Relaxed point defects in CuSCa2AlO3 (P4/nmm)

Each is one defect in a periodic cell, named by the atoms that it adds and removes. Nearby atoms may have rearranged, and its site needn't be the most stable one. Unless it was free, the lattice is the bulk crystal's, which may come from another functional.

Cu in place of one O atom (Al16Ca32Cu17O47S16, charge -1), loosely relaxed in r2SCAN:
128
Lattice="7.3698 7.3698 0 -7.3698 7.3698 0 0 0 15.0534" pbc="T T T"
Cu -0.885 0.925 0.033
Cu 2.738 8.289 0.033
S -2.741 4.624 1.419
S 0.875 4.66 1.428
S 0.874 11.922 1.431
S -2.735 11.957 1.419
S -6.376 8.295 1.489
S 0.816 8.288 1.452
S 4.602 8.29 1.483
S -2.937 8.294 2.364
Ca 2.709 3.066 2.664
Ca -4.659 6.15 2.671
Ca -0.92 2.788 2.886
Ca -0.944 6.468 2.915
Ca 2.759 6.471 2.876
Ca -0.942 10.113 2.918
Ca 2.756 10.11 2.876
Ca -0.92 13.794 2.887
Cu -4.584 8.294 3.853
O 2.783 8.291 4.346
O 6.394 8.29 4.309
O -2.764 2.767 4.359
O -0.936 4.64 4.396
O 2.767 4.61 4.373
O 4.606 6.445 4.36
O 0.951 6.453 4.381
O 0.948 10.127 4.383
O -0.937 11.943 4.395
O 2.764 11.968 4.375
O 0.852 2.818 4.462
O -0.803 8.288 4.528
O 0.851 13.764 4.468
O -2.747 6.415 4.649
Al 4.599 8.291 4.693
O -2.743 10.164 4.665
Al 0.76 0.922 4.787
Al -2.764 4.585 4.774
Al 0.91 4.634 4.75
Al 4.606 4.626 4.778
Al -2.553 8.29 4.811
Al 0.986 8.289 4.756
Al 0.909 11.947 4.751
Ca -0.962 2.769 6.32
Ca 2.764 2.774 6.263
Ca -4.6 6.439 6.263
Ca -0.888 6.433 6.324
Ca 6.409 6.442 6.322
Ca 2.781 6.458 6.319
Ca -0.886 10.143 6.324
Ca 2.784 10.123 6.319
O 0.937 4.674 6.538
O 1.046 8.292 6.544
O 4.608 8.29 6.489
O 0.935 11.899 6.539
O 0.701 0.925 6.566
O -2.787 4.457 6.558
O 4.582 4.764 6.561
O -2.671 8.278 6.597
O -4.614 6.461 8.537
O -4.614 10.118 8.537
O -0.944 2.768 8.563
O -0.91 6.423 8.567
O 6.425 6.446 8.565
O 2.794 6.495 8.565
O 2.791 10.087 8.566
O -0.909 10.153 8.566
Ca 0.911 0.919 8.803
Ca -2.756 4.59 8.811
Ca 0.914 4.612 8.807
Ca 4.615 4.616 8.812
Ca -2.759 8.293 8.825
Ca 0.949 8.287 8.81
Ca 4.598 8.292 8.783
Ca 0.917 11.974 8.807
Al -0.923 2.759 10.35
Al -4.604 6.453 10.334
Al -4.602 10.127 10.334
Al -0.918 6.444 10.361
Al 2.772 6.456 10.351
Al 6.448 6.452 10.351
Al -0.919 10.135 10.36
Al 2.773 10.125 10.352
O 0.921 2.76 10.638
O -4.601 4.601 10.627
O 2.77 4.609 10.626
O 0.934 6.447 10.644
O -6.449 6.451 10.643
O 0.933 10.132 10.64
O -0.919 0.921 10.668
O -2.761 2.76 10.686
O -0.92 4.596 10.658
O -2.764 6.444 10.653
O 4.609 6.451 10.683
O -4.602 8.29 10.67
O -0.916 8.29 10.655
O 2.769 8.29 10.697
O -2.764 10.135 10.658
O -0.92 11.984 10.655
Ca 0.927 4.6 12.144
Ca 0.927 11.979 12.144
Ca -2.764 4.605 12.159
Ca -6.435 8.292 12.163
Ca -2.757 8.289 12.218
Ca 0.919 8.289 12.161
Ca 4.611 8.29 12.178
Ca -2.762 11.976 12.158
S -0.868 6.387 13.402
S -0.864 10.191 13.404
S -0.919 2.742 13.534
S 2.717 2.828 13.459
S -4.657 6.386 13.46
S 2.769 6.463 13.535
S 6.455 6.471 13.533
S 2.765 10.117 13.535
Cu -2.74 6.468 14.916
Cu -4.299 8.293 14.862
Cu -1.167 8.285 14.905
Cu -2.732 10.111 14.915
Cu 0.985 2.698 15.011
Cu -0.917 4.607 14.962
Cu 2.76 4.631 15.003
Cu -6.388 6.523 15.013
Cu 0.851 6.526 14.972
Cu 4.617 6.462 15.018
Cu 0.852 10.051 14.98
Cu 4.605 10.12 15.017
Cu 2.748 11.949 15.002
Cu -0.913 11.978 14.961

Cu in place of one O atom (Al16Ca32Cu17O47S16, charge -3), loosely relaxed in r2SCAN:
128
Lattice="7.3698 7.3698 0 -7.3698 7.3698 0 0 0 15.0534" pbc="T T T"
Cu 2.73 8.289 0.038
S -2.718 4.579 1.415
S 4.674 8.291 1.432
S -2.721 11.999 1.416
S 0.88 4.632 1.455
S 0.834 8.294 1.463
S 0.876 11.951 1.456
S -6.291 8.294 2.344
S -2.945 8.294 2.328
Ca 2.765 3.057 2.652
Ca -4.604 6.153 2.656
Ca -0.898 2.754 2.924
Ca -0.954 6.458 2.922
Ca 2.749 6.466 2.861
Ca -0.954 10.125 2.923
Ca 2.749 10.118 2.86
Ca -0.897 13.83 2.923
Cu -4.614 8.295 3.944
O 2.755 8.293 4.32
O -0.928 4.606 4.404
O 2.758 4.601 4.37
O 0.939 6.451 4.376
O 4.573 6.45 4.354
O 0.936 10.13 4.376
O 4.575 10.132 4.354
O -0.928 11.98 4.404
O 2.758 11.977 4.372
O -0.824 8.29 4.463
O 6.33 8.29 4.48
O 0.846 2.822 4.661
O -2.705 6.39 4.657
Al 0.961 8.29 4.727
Al 4.547 8.291 4.726
O -2.7 10.192 4.661
O 0.85 13.761 4.658
Al 0.73 0.922 4.831
Al -2.762 4.572 4.783
Al 0.906 4.638 4.783
Al 4.609 4.64 4.783
Al -2.59 8.291 4.841
Al 0.907 11.944 4.782
Ca 2.754 2.795 6.246
Ca -4.614 6.419 6.245
Ca -0.975 2.74 6.324
Ca -0.875 6.47 6.326
Ca 2.753 6.462 6.325
Ca 6.395 6.471 6.323
Ca -0.873 10.109 6.326
Ca 2.754 10.119 6.325
O 1.002 8.292 6.521
O 4.497 8.291 6.518
O 0.64 0.921 6.625
O -2.809 4.428 6.564
O 0.957 4.773 6.567
O 4.56 4.786 6.564
O -2.478 8.289 6.631
O 0.956 11.809 6.566
O -4.6 6.489 8.524
O -4.599 10.092 8.524
O -0.953 2.788 8.564
O -0.898 6.417 8.57
O 6.418 6.424 8.564
O 2.751 6.545 8.558
O 2.753 10.039 8.559
O -0.899 10.165 8.569
Ca 0.914 0.923 8.811
Ca -2.747 4.596 8.807
Ca 0.898 4.62 8.811
Ca -2.754 8.29 8.823
Ca 0.936 8.292 8.798
Ca 4.576 8.289 8.794
Ca -2.747 11.989 8.807
Ca 0.901 11.959 8.811
Al -4.602 6.449 10.322
Al 2.757 6.464 10.337
Al -4.602 10.131 10.322
Al 2.757 10.117 10.337
Al -0.928 2.761 10.352
Al -0.921 6.447 10.361
Al 6.442 6.45 10.352
Al -0.921 10.134 10.361
O -0.921 0.921 10.647
O 0.923 2.765 10.62
O -0.925 4.6 10.63
O 2.764 4.62 10.565
O -2.764 6.444 10.637
O 0.926 6.45 10.648
O 4.592 6.461 10.639
O -0.923 8.291 10.648
O -2.764 10.136 10.635
O 0.926 10.132 10.648
O 4.592 10.119 10.638
O -0.925 11.981 10.63
O 2.765 11.961 10.566
O 0.923 13.815 10.618
O -4.605 8.29 10.661
O 2.754 8.291 10.711
Ca -2.765 4.584 12.13
Ca 0.926 4.599 12.14
Ca 4.604 4.625 12.129
Ca 0.926 11.981 12.14
Ca -6.44 8.289 12.158
Ca -2.788 8.29 12.212
Ca 0.911 8.29 12.176
Ca 4.603 8.29 12.172
S -0.969 2.802 13.396
S 2.787 2.921 13.366
S -4.584 6.282 13.365
S -0.849 6.386 13.39
S 6.401 6.407 13.393
S -0.85 10.198 13.391
S 2.748 6.472 13.539
S 2.747 10.108 13.536
Cu 1.172 2.123 14.765
Cu -6.203 7.069 14.764
Cu -1.388 8.293 14.796
Cu -0.896 0.917 14.949
Cu -2.71 6.265 14.879
Cu -2.715 10.312 14.878
Cu -0.808 4.476 14.961
Cu 2.63 4.592 14.99
Cu 0.789 6.532 15.014
Cu 4.613 6.451 14.968
Cu -3.981 8.283 15.022
Cu 0.795 10.055 15.013
Cu 4.607 10.127 14.964
Cu 2.63 11.982 14.993
Cu -0.815 12.1 14.959

Cu in place of one O atom (Al16Ca32Cu17O47S16, charge +2, atomic moments summing to 0.4 μB), loosely relaxed in r2SCAN:
128
Lattice="7.3698 7.3698 0 -7.3698 7.3698 0 0 0 15.0534" pbc="T T T"
Cu 1.004 2.673 0.029
Cu -2.767 2.769 0
Cu -0.924 4.609 0.032
Cu 4.609 6.446 0.004
Cu -6.373 6.543 0.029
Cu -2.844 6.539 0.027
Cu 0.917 6.452 -0.001
Cu 2.763 8.293 0.043
Cu -2.847 10.046 0.03
Cu 0.923 10.131 0.002
Cu -0.922 11.977 0.033
Cu 2.768 4.642 0.117
Cu 2.758 11.941 0.118
Cu -4.608 8.294 1.22
S -2.755 4.617 1.536
S 0.911 4.597 1.534
S 0.919 8.29 1.527
S 4.609 8.292 1.526
S -2.752 11.966 1.539
S 0.909 11.984 1.537
S 0.7 0.922 1.602
S -2.545 8.29 1.599
Ca -0.971 2.787 2.926
Ca -0.872 6.424 2.926
Ca 6.4 6.424 2.926
Ca 2.764 6.472 2.919
Ca 2.764 10.109 2.919
Ca -0.872 10.155 2.926
Ca 2.764 2.93 2.968
Ca -4.607 6.282 2.968
O 0.98 2.72 4.416
O -2.769 2.767 4.441
O -0.921 4.606 4.423
O 0.927 6.443 4.44
O 4.601 6.443 4.439
O -6.389 6.492 4.417
O -2.823 6.492 4.416
O 2.764 8.29 4.4
O -2.822 10.089 4.417
O 0.927 10.138 4.44
O -0.921 11.975 4.423
O 2.764 4.628 4.475
O -0.874 8.29 4.462
O 6.403 8.29 4.463
O 2.764 11.952 4.474
Al 0.793 0.921 4.764
Al -2.766 4.602 4.77
Al 0.924 4.609 4.77
Al 4.604 4.609 4.77
Al -2.633 8.29 4.765
Al 0.946 8.291 4.767
Al 4.582 8.29 4.767
Al 0.924 11.972 4.77
Ca -0.97 2.804 6.34
Ca -0.87 6.405 6.341
Ca 6.396 6.405 6.34
Ca 2.764 6.474 6.327
Ca 2.763 10.109 6.328
Ca -0.869 10.175 6.34
Ca 2.763 2.77 6.359
Ca -4.605 6.439 6.359
O -2.72 4.631 6.549
O 0.878 4.578 6.549
O -6.332 8.289 6.515
O -2.876 8.29 6.516
O -2.721 11.948 6.549
O 0.878 12.003 6.549
O 0.974 8.291 6.552
O 4.55 8.291 6.552
O -0.932 2.736 8.561
O 2.764 2.765 8.583
O -4.604 6.445 8.582
O 2.765 6.413 8.574
O -0.91 6.472 8.562
O 6.439 6.472 8.561
O -0.908 10.107 8.562
O 2.764 10.163 8.575
Ca -2.777 4.611 8.823
Ca 0.936 4.598 8.824
Ca 4.593 4.598 8.824
Ca -6.445 8.289 8.794
Ca -2.766 8.289 8.795
Ca 0.93 8.29 8.82
Ca 4.6 8.288 8.82
Ca 0.937 11.979 8.824
Al -0.932 2.764 10.344
Al -0.909 6.445 10.345
Al 6.438 6.445 10.344
Al -0.909 10.134 10.345
Al -4.605 6.449 10.371
Al 2.764 6.442 10.363
Al -4.605 10.13 10.372
Al 2.764 10.137 10.364
O -2.766 2.766 10.688
O 0.911 2.76 10.671
O -4.605 4.611 10.694
O -0.921 4.604 10.657
O 2.764 4.599 10.694
O -2.752 6.45 10.672
O 0.925 6.444 10.689
O 4.604 6.443 10.688
O -4.605 8.29 10.707
O -0.892 8.29 10.668
O 2.764 8.289 10.676
O 6.421 8.29 10.668
O -2.752 10.13 10.671
O 0.925 10.135 10.69
O -0.92 11.975 10.657
O 0.911 13.82 10.671
Ca 0.831 0.92 12.087
Ca -2.674 8.29 12.087
Ca -2.742 4.581 12.167
Ca 0.9 4.629 12.168
Ca 4.628 4.628 12.167
Ca 0.936 8.29 12.187
Ca 4.592 8.29 12.187
Ca 0.901 11.951 12.167
S 2.765 2.952 13.519
S -4.609 6.263 13.522
S -0.9 2.779 13.58
S -0.943 6.435 13.577
S 2.764 6.451 13.584
S -0.943 10.15 13.579
S 2.764 10.131 13.581
S -0.901 13.802 13.576
Cu -4.61 8.292 14.053
Cu -0.882 8.295 14.975
Cu 6.408 8.288 14.973

Cu in place of one O atom (Al16Ca32Cu17O47S16, charge -2, atomic moments summing to 0.5 μB), loosely relaxed in r2SCAN:
128
Lattice="7.3698 7.3698 0 -7.3698 7.3698 0 0 0 15.0534" pbc="T T T"
Cu 2.693 8.274 0.028
S 0.834 0.915 1.436
S 0.847 4.658 1.433
S 0.846 11.917 1.435
S -2.78 4.619 1.45
S 0.811 8.287 1.469
S 4.56 8.288 1.465
S -2.778 11.96 1.452
S -3.051 8.291 2.356
Ca 2.574 2.958 2.68
Ca -4.795 6.251 2.677
Ca -0.956 2.783 2.869
Ca 2.743 6.44 2.866
Ca 6.415 6.43 2.869
Ca -0.994 6.48 2.922
Ca -0.993 10.104 2.922
Ca 2.742 10.142 2.865
Cu -4.48 8.288 4.089
O 4.577 6.443 4.349
O 2.77 8.292 4.314
O 6.368 8.292 4.296
O 4.577 10.142 4.348
O 0.821 2.821 4.441
O -4.604 4.645 4.365
O -0.942 4.623 4.389
O 2.766 4.569 4.366
O 0.956 6.435 4.397
O -0.779 8.292 4.405
O 0.956 10.148 4.398
O -0.942 11.962 4.388
O 0.822 13.764 4.442
Al 0.765 0.922 4.745
Al 0.898 4.623 4.737
O -2.678 6.42 4.75
Al 0.985 8.292 4.727
Al 4.578 8.292 4.671
O -2.677 10.165 4.75
Al 0.899 11.962 4.737
Al -2.764 4.597 4.78
Al 4.607 4.618 4.78
Al -2.479 8.293 4.96
Ca 2.739 2.843 6.25
Ca -0.97 2.743 6.296
Ca -4.634 6.372 6.252
Ca -0.82 6.432 6.345
Ca 2.784 6.46 6.297
Ca 6.4 6.473 6.296
Ca 2.787 10.124 6.297
Ca -0.821 10.152 6.346
O 0.61 0.925 6.543
O 0.948 4.643 6.531
O 1.045 8.293 6.52
O 4.572 8.292 6.472
O 0.949 11.939 6.531
O -2.803 4.403 6.563
O 4.564 4.814 6.562
O -2.244 8.292 6.716
O -4.588 6.504 8.524
O -4.59 10.081 8.524
O -0.94 2.763 8.564
O -0.862 6.321 8.585
O 6.427 6.45 8.564
O 2.76 6.511 8.554
O 2.757 10.075 8.553
O -0.86 10.261 8.585
Ca 0.909 0.921 8.768
Ca -2.728 4.585 8.802
Ca 0.91 4.604 8.803
Ca -2.731 8.293 8.844
Ca 0.953 8.29 8.797
Ca 4.59 8.293 8.771
Ca -2.731 11.996 8.802
Ca 0.91 11.983 8.802
Al -4.591 6.463 10.32
Al 2.765 6.453 10.339
Al -4.59 10.119 10.32
Al 2.766 10.129 10.338
Al -0.921 2.75 10.355
Al -0.899 6.423 10.371
Al 6.449 6.462 10.354
Al -0.899 10.16 10.371
O 0.934 2.749 10.628
O -4.593 4.613 10.608
O 2.777 4.6 10.608
O -6.436 6.464 10.628
O -0.896 8.291 10.6
O -0.921 0.921 10.683
O -0.915 4.573 10.685
O -2.748 6.444 10.65
O 0.942 6.433 10.668
O 4.597 6.459 10.658
O -4.582 8.291 10.685
O 2.756 8.291 10.69
O -2.748 10.138 10.652
O 0.942 10.148 10.666
O 4.597 10.122 10.659
O -0.915 12.009 10.684
Ca -2.769 4.596 12.156
Ca 0.942 4.58 12.153
Ca 4.601 4.614 12.156
Ca -6.421 8.291 12.171
Ca -2.742 8.29 12.215
Ca 0.919 8.29 12.164
Ca 4.593 8.29 12.175
Ca 0.942 11.999 12.151
S -0.852 6.371 13.367
S -0.851 10.207 13.37
S -0.95 2.748 13.489
S 2.739 2.799 13.494
S -4.63 6.406 13.488
S 2.753 6.454 13.536
S 6.421 6.457 13.484
S 2.751 10.119 13.539
Cu -2.668 6.309 14.95
Cu -3.92 8.289 14.947
Cu -1.296 8.29 14.876
Cu 1.007 2.63 14.985
Cu -0.886 4.537 14.963
Cu 2.701 4.624 15.015
Cu 4.592 6.449 15.029
Cu 0.778 6.546 14.995
Cu -6.356 6.572 14.977
Cu 6.442 8.281 14.998
Cu 0.786 10.022 14.992
Cu 4.581 10.122 15.03
Cu -2.66 10.269 14.95
Cu 2.696 11.948 15.018
Cu -0.879 12.043 14.964

Cu in place of one S atom (Al16Ca32Cu17O48S15, charge +1), loosely relaxed in r2SCAN:
128
Lattice="7.3698 7.3698 0 -7.3698 7.3698 0 0 0 15.0534" pbc="T T T"
Cu -0.933 4.623 0.016
Cu 2.78 4.627 0.019
Cu 0.917 6.447 0.027
Cu -0.93 8.286 0.024
Cu 2.768 8.292 0.025
Cu 0.921 10.135 0.028
Cu -0.932 11.963 0.017
Cu 2.771 11.955 0.018
Cu -6.451 8.285 1.419
S -2.766 4.604 1.515
S 0.922 4.562 1.498
S 4.609 4.61 1.518
S -2.809 8.292 1.504
S 0.919 8.292 1.507
S 4.653 8.293 1.506
S 0.922 12.02 1.499
Ca -0.955 2.798 2.912
Ca 2.799 2.799 2.911
Ca -4.571 6.415 2.912
Ca -0.923 6.45 2.902
Ca 6.415 6.415 2.912
Ca 2.766 6.451 2.902
Ca -0.922 10.134 2.901
Ca 2.765 10.132 2.902
O -0.917 0.922 4.352
O -2.764 2.766 4.406
O 0.922 2.762 4.352
O -4.604 4.604 4.403
O -0.923 4.609 4.404
O 2.766 4.609 4.403
O -2.763 6.447 4.406
O 0.921 6.447 4.386
O 4.606 6.447 4.406
O -6.448 6.451 4.354
O -4.61 8.292 4.351
O -0.925 8.292 4.386
O 2.768 8.292 4.386
O -2.762 10.136 4.406
O 0.921 10.137 4.385
O -0.923 11.975 4.404
Al 0.922 0.922 4.706
Al -2.764 4.607 4.741
Al 0.922 4.605 4.722
Al 4.606 4.607 4.741
Al -2.766 8.292 4.722
Al 0.922 8.292 4.719
Al 4.61 8.291 4.722
Al 0.921 11.978 4.722
Ca -0.918 2.761 6.295
Ca 2.762 2.763 6.295
Ca 2.765 6.449 6.282
Ca -4.607 6.45 6.295
Ca -0.922 6.451 6.282
Ca 6.451 6.452 6.295
Ca -0.92 10.133 6.282
Ca 2.764 10.134 6.282
O 0.924 0.923 6.495
O -2.762 4.607 6.527
O 0.921 4.586 6.511
O 4.608 4.607 6.527
O -2.787 8.292 6.511
O 0.923 8.292 6.51
O 4.627 8.291 6.512
O 0.92 11.996 6.511
O -0.923 6.445 8.547
O 2.766 6.449 8.547
O -0.923 10.138 8.547
O 2.766 10.132 8.546
O -0.916 2.761 8.554
O -4.611 6.456 8.554
O -4.611 10.126 8.554
O -0.916 13.821 8.553
Ca 0.919 0.922 8.774
Ca -2.765 4.608 8.792
Ca 0.924 4.603 8.783
Ca 4.604 4.607 8.792
Ca -2.765 8.291 8.782
Ca 0.92 8.292 8.782
Ca 4.612 8.29 8.782
Ca 0.924 11.978 8.783
Al -0.919 2.762 10.344
Al 2.762 2.762 10.344
Al -4.607 6.45 10.344
Al -0.921 6.449 10.337
Al 2.764 6.449 10.338
Al 6.451 6.451 10.343
Al -0.921 10.133 10.338
Al 2.764 10.134 10.337
O -0.919 0.921 10.678
O -2.763 2.764 10.672
O 0.922 2.762 10.677
O -4.606 4.607 10.673
O -0.921 4.606 10.672
O 2.764 4.605 10.674
O -2.764 6.449 10.673
O 0.922 6.449 10.665
O 4.608 6.449 10.673
O -6.448 6.451 10.676
O -4.608 8.291 10.677
O -0.921 8.291 10.667
O 2.764 8.291 10.666
O -2.764 10.134 10.673
O 0.922 10.134 10.666
O -0.921 11.977 10.672
Ca 0.922 0.921 12.166
Ca -2.764 4.606 12.162
Ca 0.921 4.613 12.158
Ca 4.607 4.606 12.163
Ca -2.756 8.291 12.157
Ca 0.921 8.291 12.165
Ca 4.599 8.292 12.156
Ca 0.921 11.969 12.157
S -0.913 2.757 13.579
S 2.752 2.756 13.581
S -0.919 6.447 13.556
S -4.618 6.453 13.58
S 2.76 6.451 13.559
S -0.916 10.134 13.559
S 2.759 10.133 13.556
S -0.909 13.826 13.575
Cu 0.919 2.785 15.026
Cu -2.748 6.439 15.045
Cu 4.595 6.444 15.043
Cu -4.577 8.288 15.022
Cu 6.418 8.29 15.02
Cu -2.745 10.148 15.043
Cu 4.586 10.138 15.041
Cu 0.918 13.793 15.021

Cu in place of one S atom (Al16Ca32Cu17O48S15, charge -1), loosely relaxed in r2SCAN:
128
Lattice="7.3698 7.3698 0 -7.3698 7.3698 0 0 0 15.0534" pbc="T T T"
Cu -4.601 4.623 0
Cu 0.914 6.425 0.026
Cu -0.944 8.284 0.024
Cu 2.779 8.287 0.023
Cu 0.92 10.149 0.029
S 0.921 4.507 1.457
S -2.758 4.608 1.492
S 4.604 4.604 1.491
S -2.857 8.291 1.464
S 0.919 8.288 1.485
S 4.697 8.29 1.461
S 0.922 12.072 1.453
Cu -6.452 8.285 1.717
Ca -0.897 2.739 2.939
Ca 2.74 2.742 2.939
Ca -0.939 6.433 2.881
Ca 2.783 6.43 2.88
Ca -4.626 6.472 2.94
Ca 6.469 6.472 2.939
Ca -0.94 10.151 2.881
Ca 2.784 10.151 2.879
O 0.923 6.453 4.34
O -0.915 8.291 4.34
O 2.76 8.293 4.338
O 0.922 10.129 4.337
O -0.923 4.618 4.398
O 2.766 4.615 4.4
O -2.753 6.448 4.401
O 4.595 6.447 4.4
O -2.753 10.137 4.402
O 4.6 10.137 4.404
O -0.923 11.968 4.398
O 2.766 11.965 4.398
O 0.92 2.817 4.511
O -4.552 8.293 4.515
O 6.397 8.29 4.513
O 0.923 13.765 4.517
Al 0.922 0.922 4.564
Al -2.763 4.608 4.738
Al 0.922 4.635 4.744
Al 4.607 4.608 4.738
Al -2.733 8.292 4.743
Al 0.923 8.291 4.68
Al 4.578 8.291 4.742
Al 0.922 11.946 4.744
Ca -0.872 2.726 6.253
Ca 2.717 2.724 6.254
Ca -0.92 6.449 6.29
Ca -4.638 6.488 6.253
Ca 2.767 6.452 6.289
Ca 6.482 6.486 6.253
Ca -0.917 10.136 6.289
Ca 2.762 10.134 6.29
O -2.762 4.606 6.525
O 4.604 4.604 6.525
O 0.924 4.717 6.532
O -6.45 8.288 6.475
O -2.653 8.294 6.531
O 0.923 8.293 6.476
O 4.502 8.295 6.53
O 0.924 11.87 6.533
O -0.902 2.753 8.536
O 2.744 2.753 8.536
O -4.611 6.464 8.535
O -0.911 6.468 8.548
O 2.756 6.467 8.549
O 6.453 6.461 8.535
O -0.892 10.114 8.549
O 2.739 10.113 8.55
Ca -6.447 8.285 8.75
Ca -2.765 4.599 8.779
Ca 0.921 4.624 8.783
Ca -2.757 8.3 8.784
Ca 0.924 8.281 8.762
Ca 4.598 8.299 8.783
Ca -2.759 11.967 8.779
Ca 0.921 11.977 8.784
Al -0.916 2.758 10.331
Al -4.612 6.454 10.33
Al -0.916 6.453 10.336
Al 2.76 6.453 10.336
Al -4.61 10.128 10.331
Al -0.918 10.13 10.337
Al 2.762 10.13 10.337
Al -0.914 13.823 10.33
O -0.92 4.609 10.639
O 2.763 4.609 10.639
O -2.761 6.45 10.637
O 4.605 6.449 10.637
O -2.761 10.132 10.643
O 4.605 10.132 10.644
O -0.918 11.973 10.641
O 2.762 11.973 10.64
O 0.922 2.767 10.66
O 0.922 6.449 10.679
O -4.604 8.291 10.665
O -0.919 8.291 10.676
O 2.764 8.291 10.677
O 6.447 8.29 10.664
O 0.922 10.132 10.672
O 0.922 13.816 10.668
Ca -2.764 4.607 12.148
Ca -2.762 11.976 12.148
Ca 0.922 0.922 12.189
Ca 0.921 4.603 12.16
Ca -2.766 8.291 12.159
Ca 0.922 8.292 12.174
Ca 4.609 8.289 12.161
Ca 0.921 11.976 12.162
S -0.95 2.799 13.481
S 2.791 2.797 13.477
S -4.575 6.412 13.48
S -0.916 6.451 13.547
S -0.951 13.781 13.481
S 2.755 6.448 13.553
S -0.916 10.127 13.553
S 2.756 10.13 13.553
Cu -0.808 0.916 14.988
Cu 0.92 2.629 14.975
Cu -2.747 2.756 15.025
Cu -0.916 4.592 15.05
Cu -2.778 6.459 15.027
Cu 4.621 6.452 15.027
Cu -6.448 6.58 14.973
Cu -4.724 8.291 14.986
Cu -2.787 10.121 15.027
Cu 2.755 4.58 15.052
Cu -0.921 11.991 15.05

Cu in place of one S atom (Al16Ca32Cu17O48S15, charge -3, atomic moments summing to 1.1 μB), loosely relaxed in r2SCAN:
128
Lattice="7.3698 7.3698 0 -7.3698 7.3698 0 0 0 15.0534" pbc="T T T"
Cu 0.917 2.629 0.114
Cu -6.446 6.586 0.109
Cu -0.834 0.915 0.194
Cu -4.7 8.296 0.184
S -2.762 4.607 1.47
S 4.608 4.608 1.469
S 0.923 4.661 1.495
S -2.701 8.292 1.496
S 0.92 8.291 1.493
S 4.541 8.292 1.497
S 0.924 11.92 1.495
Cu -6.45 8.288 1.814
Ca -0.884 2.731 2.891
Ca 2.727 2.731 2.89
Ca -0.928 6.437 2.873
Ca 2.77 6.437 2.873
Ca -4.643 6.48 2.891
Ca -0.927 10.144 2.873
Ca 2.77 10.144 2.873
Ca -0.884 13.85 2.891
O -0.924 4.618 4.408
O 2.767 4.616 4.408
O -2.754 6.446 4.404
O 4.595 6.445 4.404
O 0.922 6.459 4.367
O -0.913 8.29 4.368
O 2.756 8.291 4.367
O -2.752 10.136 4.403
O 0.921 10.122 4.367
O 4.596 10.136 4.404
O -0.924 11.964 4.408
O 2.767 11.963 4.408
Al 0.922 0.921 4.505
O 0.921 2.826 4.532
O -4.545 8.292 4.531
O 6.387 8.29 4.53
O 0.922 13.756 4.534
Al -2.764 4.606 4.737
Al 0.922 4.638 4.739
Al 4.606 4.605 4.737
Al -2.733 8.291 4.745
Al 0.922 8.29 4.693
Al 4.576 8.29 4.745
Al 0.921 11.943 4.739
Ca -0.87 2.712 6.233
Ca -4.655 6.502 6.234
Ca 6.498 6.499 6.234
Ca -4.657 10.08 6.234
Ca -0.922 6.45 6.272
Ca 2.766 6.451 6.273
Ca -0.924 10.131 6.273
Ca 2.769 10.131 6.273
O 0.92 0.922 6.468
O -2.764 4.609 6.529
O 4.605 4.606 6.529
O 0.922 4.721 6.532
O -2.657 8.29 6.538
O 0.923 8.293 6.487
O 4.501 8.29 6.538
O 0.923 11.858 6.532
O -0.896 2.745 8.532
O 2.74 2.744 8.532
O -4.624 6.468 8.532
O -0.896 6.477 8.535
O 2.741 6.477 8.535
O -0.889 10.104 8.535
O 2.735 10.104 8.536
O -0.904 13.834 8.533
Ca -6.449 8.287 8.749
Ca 0.923 8.287 8.75
Ca -2.763 4.601 8.779
Ca 0.921 4.609 8.781
Ca -2.765 8.295 8.783
Ca 4.607 8.295 8.783
Ca -2.763 11.97 8.779
Ca 0.921 11.98 8.78
Al -0.913 2.756 10.334
Al 2.756 2.756 10.335
Al -4.615 6.455 10.335
Al -0.915 6.454 10.323
Al 2.758 6.454 10.323
Al -0.916 10.126 10.323
Al 2.759 10.126 10.323
Al -0.912 13.824 10.335
O -0.919 4.613 10.61
O 2.762 4.612 10.61
O -2.759 6.449 10.609
O 4.602 6.448 10.609
O -2.758 10.132 10.613
O 4.602 10.132 10.613
O -0.919 11.967 10.611
O 2.762 11.968 10.609
O -0.921 0.92 10.658
O 0.921 2.763 10.657
O -6.448 6.447 10.661
O 0.922 6.45 10.667
O -4.606 8.29 10.659
O -0.921 8.29 10.667
O 2.765 8.29 10.667
O 0.922 10.13 10.663
Ca -2.763 4.606 12.142
Ca 4.607 4.606 12.143
Ca 0.921 4.591 12.167
Ca -2.78 8.29 12.167
Ca 0.921 8.291 12.168
Ca 4.622 8.289 12.167
Ca 0.921 11.988 12.167
Ca 0.921 0.921 12.267
S -0.961 2.806 13.431
S 2.805 2.805 13.433
S -4.567 6.406 13.431
S -0.959 13.777 13.431
S -0.923 6.449 13.521
S 2.764 6.45 13.523
S -0.923 10.132 13.525
S 2.767 10.133 13.524
Cu -2.714 2.739 15.016
Cu -0.891 4.554 15.038
Cu 2.735 4.552 15.04
Cu -4.632 4.663 15.041
Cu 0.917 6.448 15.022
Cu -2.811 6.478 15.016
Cu 4.654 6.476 15.016
Cu -0.922 8.286 15.032
Cu 2.763 8.292 15.032
Cu -2.808 10.11 15.017
Cu 0.924 10.134 15.023
Cu -0.887 12.035 15.039
